Relaxed structures from a DFT study of interstitial H near the interface of amorphous Al2O3 on amorphous InGa3Zn2O8

They can include metastable forms and reference structures, such as a clean host or a free molecule. Learned potentials proposed many of the starting structures, and made any amorphous part.

A periodic cell (Al52Ga30HIn10O158Zn20, net moment 1 μB), relaxed in HSE06:
271
Lattice="11 0 0 0 11 0 0 0 25.3497" pbc="T T T"
Ga 8.375 3.941 0.23
O 7.878 9.377 0.234
O 0.292 9.928 0.292
In 2.536 3.909 0.41
Zn 7.551 0.319 0.692
Zn 3.612 0.686 0.669
O 5.622 7.206 0.717
Ga 5.547 5.247 0.941
Ga 9.598 9.099 0.929
Ga 3.454 7.348 0.975
O 3.694 5.479 1.121
O 8.972 5.489 1.147
O 5.809 3.191 1.199
In 10.997 6.206 1.234
O 1.529 7.736 1.179
O 8.985 2.855 1.603
O 2.995 2.309 1.661
Zn 10.928 2.895 1.664
O 3.304 10.125 1.735
O 0.367 1.015 1.752
Zn 1.46 9.707 1.893
O 8.996 10.553 2.145
O 6.287 0.34 2.178
O 0.769 4.486 2.321
O 9.885 7.804 2.32
Ga 6.05 2.084 2.603
O 3.947 7.824 2.745
O 6 5.505 2.774
Zn 8.325 6.407 2.769
Ga 10.308 0.39 3.134
O 7.263 7.993 3.091
Zn 8.671 3.652 3.284
Ga 5.628 7.281 3.296
Ga 2.832 2.006 3.436
Ga 3.872 9.869 3.444
In 7.301 9.999 3.454
O 0.389 9.843 3.589
O 4.659 2.523 3.843
O 7.282 2.41 3.938
Zn 4.786 4.558 3.887
O 0.964 6.727 3.862
Ga 10.73 8.081 3.945
O 2.887 0.349 4.126
Ga 1.273 4.817 4.058
O 10.003 1.821 4.296
O 8.685 5.22 4.302
Zn 2.817 7.126 4.272
O 5.437 9.744 4.383
O 1.768 2.949 4.548
O 3.114 5.2 4.651
O 2.971 8.901 4.998
O 8.619 10.645 4.955
O 5.155 7.191 5.123
Zn 1.627 10.329 5.108
Ga 8.303 1.485 5.213
Ga 5.472 2.419 5.55
O 5.897 4.221 5.602
O 10.032 7.989 5.602
O 0.523 4.687 5.79
Zn 10.673 2.922 5.862
Ga 4.626 8.814 5.942
O 6.638 1.129 6.12
In 7.792 4.956 6.195
Zn 4.8 5.833 6.385
O 8.738 2.823 6.503
In 2.439 3.835 6.48
Zn 10.747 6.319 6.574
O 4.026 2.394 6.711
In 9.103 9.524 6.69
O 0.62 10.25 6.694
O 4.527 10.393 6.978
O 7.079 9.126 7.224
O 0.95 2.478 7.426
O 9.194 5.673 7.449
O 1.365 7.006 7.448
Ga 6.296 10.771 7.362
O 6.31 5.95 7.622
Zn 1.45 0.598 7.748
O 3.64 5.028 7.711
O 4.231 7.99 7.738
Ga 0.889 8.7 7.753
O 8.857 0.198 8.089
Ga 4.396 1.859 8.42
O 10.125 8.697 8.357
In 8.005 2.159 8.466
Ga 3.85 9.716 8.642
O 6.077 1.11 8.68
Zn 2.899 6.649 8.672
In 6.167 7.759 8.756
O 3.104 0.666 8.854
Ga 5.423 4.765 8.908
O 2.051 9.387 8.959
O 7.1 3.933 9.071
Ga 0.362 2.718 9.194
Zn 8.753 5.103 9.216
O 9.639 3.187 9.514
O 0.252 0.833 9.615
O 4.451 3.231 9.635
O 5.455 9.628 9.628
Ga 9.502 7.797 9.802
Ga 9.561 10.956 9.828
O 1.59 3.903 9.876
O 4.855 6.238 9.912
O 7.797 7.143 9.892
O 10.159 6.18 10.307
Zn 1.893 10.992 10.336
Zn 6.228 0.213 10.547
O 8.141 1.009 10.509
O 2.272 6.809 10.726
Ga 3.07 3.271 10.841
O 9.732 9.377 10.859
In 0.753 5.335 11.238
O 2.946 9.789 11.363
O 2.393 1.701 11.541
In 9.125 2.624 11.59
Zn 7.681 6.252 11.709
Ga 4.264 6.368 11.679
Ga 2.188 8.271 11.923
O 5.234 1.013 12.037
O 3.535 4.605 12.045
O 10.976 3.475 12.124
O 8.21 4.454 12.171
O 5.937 6.911 12.349
O 10.244 0.903 12.428
Zn 3.591 0.16 12.557
Ga 9.798 8.911 12.664
Ga 0.967 1.478 12.777
O 8.381 7.761 12.865
O 0.57 8.203 12.906
O 3.447 7.461 13.035
O 0.677 5.553 13.33
Ga 6.117 1.852 13.363
O 7.965 2.015 13.426
O 1.889 0.014 13.541
Ga 6.65 8.228 13.477
O 6.018 3.657 13.723
Zn 4.172 4.214 13.778
O 6.529 10.027 13.768
Al 0.126 3.985 13.899
Al 7.845 4.06 13.853
Ga 9.27 0.753 14.16
O 1.177 2.601 14.176
O 9.604 9.883 14.189
Al 0.708 7.003 14.254
O 9.522 3.851 14.672
O 7.53 5.594 14.8
Al 3.735 7.523 14.856
O 5.51 1.369 15.098
O 4.213 5.727 15.066
O 5.793 7.617 15.088
O 3.344 9.317 15.132
O 10.298 7.279 15.24
Al 1.996 10.511 15.196
O 2.08 6.837 15.289
Al 6.449 10.838 15.31
O 3.324 3.456 15.505
Al 5.908 5.805 15.641
Al 9.925 9.015 15.716
H 10.483 1.337 15.839
Al 8.745 6.53 15.772
O 8.052 0.32 15.894
Al 1.644 2.587 15.917
O 0.864 4.335 15.852
Al 2.546 5.182 15.889
O 2.365 0.98 16.094
O 8.307 8.267 16.103
O 0.574 9.747 16.051
Al 4.843 2.712 16.172
O 10.831 2.01 16.464
Al 9.907 3.656 16.488
O 5.888 4.138 16.501
O 5.73 9.812 16.518
Al 6.619 8.253 16.742
Al 4.069 9.373 16.767
O 9.068 5.227 16.948
O 8.223 2.878 16.998
O 4.105 7.656 17.015
O 6.791 6.411 17.157
Al 7.413 4.417 17.389
Al 8.063 1.188 17.452
O 2.655 5.346 17.629
O 4.434 1.954 17.666
O 2.908 10.205 17.664
O 1.769 2.683 17.846
Al 1.128 9.663 17.814
Al 2.786 1.052 17.962
Al 2.94 7.013 18.175
O 1.495 7.997 18.232
O 6.639 0.626 18.334
O 10.465 3.588 18.288
O 10.348 9.172 18.322
Al 1.318 4.395 18.445
O 9.45 0.855 18.502
Al 0.037 1.867 18.473
O 6.922 8.565 18.467
O 1.011 0.293 18.593
O 0.25 5.807 18.674
Al 7.357 6.872 18.938
Al 9.593 5.128 19.02
Al 10.858 7.513 19.026
O 7.62 4.824 19.096
O 9.096 6.909 19.11
Al 5.259 1.577 19.221
Al 6.481 10.095 19.403
Al 9.556 10.327 19.414
O 3.53 0.958 19.682
O 4.822 9.396 19.662
O 3.567 6.838 19.797
O 6.069 2.954 20.135
O 2.007 4.315 20.142
O 6.067 6.478 20.094
O 0.588 1.974 20.231
O 8.056 10.089 20.248
Al 1.068 0.233 20.495
Al 6.251 4.74 20.537
O 5.852 0.506 20.636
Al 5.015 7.873 20.642
O 2.17 9.801 20.613
O 9.886 4.758 20.733
O 0.287 7.545 20.745
Al 3.857 10.487 20.69
O 10.514 10.448 20.845
Al 3.06 5.56 20.879
Al 1.418 3.067 21.27
O 4.488 4.647 21.416
Al 6.684 1.864 21.481
Al 0.164 5.865 21.586
Al 1.82 8.209 21.567
O 6.346 8.621 21.628
O 3.691 8.265 21.884
Al 7.713 9.596 21.912
O 8.354 2.382 21.986
O 7.286 4.917 22.046
O 1.918 6.314 21.98
Al 8.966 4.248 22.174
O 1.113 0.487 22.292
O 2.805 2.486 22.265
O 0.537 4.025 22.419
O 4.021 10.966 22.484
Al 10.73 10.242 22.626
Al 4.247 3.421 22.668
O 9.204 9.089 22.739
O 9.899 6.059 22.823
O 7.221 0.122 22.87
O 5.732 2.482 22.85
Al 2.595 0.864 23.053
O 0.926 8.903 23.064
O 5.095 6.444 23.431
Al 8.541 1.393 23.471
Al 6.661 5.807 23.451
Al 4.308 7.964 23.481
Al 5.487 10.839 23.513
Al 9.342 7.51 23.564
O 10.042 0.515 23.899
O 9.338 3.782 23.954
O 7.67 7.144 24.043
Al 0.1 4.001 24.082
O 5.476 9.184 24.154
O 4.132 3.512 24.427
O 2.978 8.058 24.636
O 2.17 0.579 24.701
Al 5.78 2.61 24.77
O 6.708 4.616 24.833
Al 1.147 8.43 24.791
O 5.188 0.886 24.897
O 7.595 1.934 24.873
O 0.991 5.179 25.017
O 10.362 7.74 24.998
O 0.582 2.624 25.081
Al 6.66 8.218 25.065
Al 0.465 0.782 25.235

A periodic cell (Al52Ga30HIn10O158Zn20, charge -1), relaxed in HSE06:
271
Lattice="11 0 0 0 11 0 0 0 25.3497" pbc="T T T"
Ga 8.379 3.962 0.238
O 7.882 9.383 0.242
O 0.292 9.934 0.299
In 2.531 3.915 0.412
Zn 7.551 0.32 0.71
Zn 3.602 0.693 0.667
O 5.626 7.212 0.732
Ga 5.546 5.247 0.947
Ga 9.6 9.105 0.944
Ga 3.458 7.355 0.971
O 3.695 5.486 1.115
O 5.806 3.189 1.201
O 8.979 5.504 1.159
In 0.005 6.218 1.246
O 1.534 7.745 1.178
O 8.986 2.866 1.601
O 0.363 1.022 1.749
O 2.993 2.313 1.66
Zn 10.929 2.901 1.661
O 3.306 10.129 1.732
Zn 1.462 9.711 1.899
O 6.301 0.34 2.203
O 9.002 10.559 2.162
O 0.781 4.489 2.309
O 9.892 7.815 2.331
Ga 6.063 2.089 2.609
O 3.949 7.828 2.739
O 6.008 5.508 2.772
Zn 8.336 6.411 2.793
Ga 10.317 0.401 3.146
O 7.275 8.002 3.083
Zn 8.697 3.65 3.296
Ga 5.637 7.291 3.278
Ga 2.848 2.016 3.44
Ga 3.883 9.873 3.438
In 7.327 10.002 3.496
O 0.4 9.856 3.593
O 4.671 2.534 3.843
O 0.965 6.736 3.833
O 7.299 2.42 3.936
Zn 4.808 4.573 3.911
Ga 1.277 4.823 4.05
Ga 10.731 8.094 3.963
O 2.901 0.354 4.123
O 10.012 1.851 4.284
O 8.692 5.218 4.317
Zn 2.816 7.125 4.266
O 5.448 9.726 4.372
O 1.778 2.961 4.538
O 3.119 5.208 4.641
O 2.98 8.9 4.984
O 8.665 10.656 4.987
O 5.167 7.179 5.106
Zn 1.644 10.331 5.113
Ga 8.316 1.491 5.214
Ga 5.481 2.42 5.554
O 5.914 4.221 5.612
O 10.03 8.014 5.613
O 0.525 4.712 5.77
Zn 10.67 2.956 5.882
Ga 4.631 8.795 5.93
O 6.637 1.103 6.077
In 7.81 4.937 6.223
Zn 4.827 5.854 6.407
O 8.748 2.795 6.521
In 2.451 3.863 6.47
Zn 10.756 6.352 6.587
O 4.03 2.4 6.699
O 0.646 10.222 6.701
In 9.184 9.592 6.785
O 4.537 10.376 6.949
O 7.136 9.155 7.245
Ga 6.295 10.767 7.341
O 0.982 2.525 7.401
O 1.437 6.985 7.404
O 9.242 5.614 7.457
O 6.344 5.957 7.63
Zn 1.441 0.616 7.731
O 3.671 5.024 7.712
O 4.275 7.976 7.717
Ga 0.942 8.669 7.766
O 8.98 0.187 8.257
O 10.182 8.55 8.324
Ga 4.406 1.864 8.408
In 8.047 2.107 8.516
O 6.083 1.106 8.646
Ga 3.871 9.716 8.626
Zn 2.93 6.642 8.692
O 3.141 0.638 8.819
In 6.2 7.775 8.756
Ga 5.455 4.762 8.917
O 7.126 3.917 9.05
O 2.1 9.332 8.979
Ga 0.398 2.726 9.184
Zn 8.785 5.077 9.229
O 0.385 0.848 9.472
O 9.674 3.174 9.535
O 4.466 3.228 9.632
O 5.459 9.628 9.624
Ga 9.517 7.796 9.82
O 1.604 3.919 9.903
O 4.859 6.236 9.913
O 7.806 7.143 9.901
Ga 9.689 0.099 10.127
Zn 1.938 0.006 10.326
O 10.143 6.161 10.345
Zn 6.211 0.221 10.546
O 8.052 1.068 10.545
O 2.272 6.803 10.747
Ga 3.094 3.274 10.853
O 9.75 9.341 10.88
In 0.745 5.318 11.259
O 2.946 9.796 11.387
O 2.405 1.712 11.535
In 9.093 2.627 11.621
Zn 7.691 6.267 11.715
Ga 4.266 6.369 11.689
O 10.339 0.813 11.88
Ga 2.184 8.277 11.936
O 5.21 1.008 12.053
O 3.573 4.6 12.055
O 10.938 3.443 12.176
O 8.182 4.455 12.188
O 5.94 6.924 12.35
Zn 3.53 0.208 12.575
Ga 0.879 1.496 12.71
Ga 9.801 8.924 12.689
O 8.383 7.767 12.893
O 0.569 8.206 12.94
O 3.443 7.46 13.044
O 0.655 5.543 13.329
Ga 6.121 1.837 13.363
O 7.973 1.932 13.446
O 1.802 0.021 13.515
Ga 6.649 8.226 13.494
O 6.037 3.639 13.738
Zn 4.164 4.176 13.798
O 6.532 10.026 13.795
Al 7.84 4.092 13.877
Al 0.132 3.974 13.951
O 1.246 2.613 14.121
O 9.578 9.898 14.22
Al 0.703 6.983 14.263
Ga 9.135 0.734 14.406
H 10.479 1.403 14.353
O 9.492 3.862 14.686
O 7.511 5.612 14.814
Al 3.711 7.512 14.866
O 5.492 1.371 15.104
O 4.211 5.723 15.06
O 5.787 7.623 15.103
O 3.311 9.323 15.124
O 10.29 7.254 15.249
Al 1.944 10.517 15.166
O 2.072 6.809 15.296
Al 6.394 10.841 15.323
O 3.322 3.445 15.501
Al 5.89 5.807 15.655
Al 9.934 8.982 15.722
O 0.851 4.33 15.809
Al 8.743 6.508 15.795
O 8.021 0.344 15.902
Al 1.486 2.508 15.925
Al 2.535 5.131 15.883
O 0.573 9.703 16.049
O 2.347 0.956 16.094
O 8.308 8.257 16.124
Al 4.816 2.717 16.179
O 10.777 2.003 16.497
Al 9.886 3.569 16.51
O 5.871 4.143 16.513
O 5.709 9.809 16.532
Al 6.611 8.25 16.746
Al 4.038 9.374 16.754
O 8.175 2.869 17.033
O 9.053 5.198 16.965
O 4.078 7.655 17.003
O 6.775 6.412 17.173
Al 7.394 4.418 17.406
Al 8.068 1.193 17.491
O 2.631 5.333 17.624
O 4.435 1.943 17.671
O 2.914 10.201 17.695
Al 1.126 9.663 17.809
O 1.782 2.683 17.851
Al 2.775 1.056 17.956
Al 2.918 6.999 18.164
O 1.486 7.999 18.241
O 6.631 0.61 18.333
O 10.453 3.609 18.334
O 10.338 9.169 18.326
Al 0.021 1.86 18.37
O 9.422 0.841 18.544
Al 1.298 4.376 18.454
O 6.907 8.564 18.472
O 1 0.283 18.587
O 0.257 5.815 18.705
Al 7.347 6.871 18.943
Al 9.593 5.128 19.017
Al 10.851 7.517 19.031
O 7.596 4.834 19.113
O 9.088 6.91 19.102
Al 5.25 1.573 19.225
Al 6.475 10.095 19.407
Al 9.544 10.314 19.427
O 3.529 0.958 19.69
O 4.823 9.398 19.689
O 3.56 6.834 19.788
O 6.057 2.959 20.139
O 2.005 4.308 20.147
O 6.062 6.489 20.111
O 0.579 1.974 20.202
O 8.043 10.055 20.262
Al 1.043 0.246 20.478
Al 6.245 4.748 20.541
O 5.865 0.514 20.641
O 2.151 9.806 20.623
O 9.858 4.783 20.745
Al 5.004 7.872 20.653
Al 3.833 10.486 20.689
O 0.263 7.561 20.757
Al 3.047 5.558 20.872
O 10.502 10.444 20.855
Al 1.399 3.054 21.257
O 4.481 4.656 21.425
Al 6.677 1.876 21.481
Al 0.146 5.872 21.58
Al 1.804 8.213 21.569
O 6.324 8.609 21.674
O 3.675 8.257 21.888
Al 7.7 9.583 21.928
O 8.346 2.382 21.999
O 1.901 6.315 21.969
O 7.277 4.917 22.058
Al 8.959 4.244 22.181
O 1.1 0.5 22.286
O 2.796 2.49 22.266
O 0.517 4.014 22.411
O 4.014 10.964 22.485
Al 10.726 10.247 22.628
Al 4.238 3.423 22.67
O 9.908 6.065 22.844
O 9.198 9.09 22.752
O 7.216 0.112 22.884
O 5.725 2.484 22.854
Al 2.585 0.868 23.046
O 0.922 8.911 23.071
Al 8.528 1.381 23.478
Al 6.658 5.813 23.459
O 5.091 6.447 23.453
Al 4.31 7.971 23.481
Al 5.48 10.839 23.516
Al 9.343 7.514 23.578
O 10.037 0.516 23.906
O 9.332 3.793 23.963
Al 0.097 4.011 24.078
O 7.669 7.148 24.055
O 5.468 9.191 24.174
O 4.129 3.515 24.43
O 2.978 8.065 24.635
O 2.163 0.582 24.696
Al 5.777 2.608 24.774
O 6.71 4.624 24.843
Al 1.146 8.439 24.796
O 5.18 0.887 24.9
O 7.588 1.927 24.88
O 0.99 5.187 25.015
O 10.363 7.748 25.01
O 0.579 2.632 25.078
Al 6.66 8.225 25.077
Al 0.46 0.788 25.235
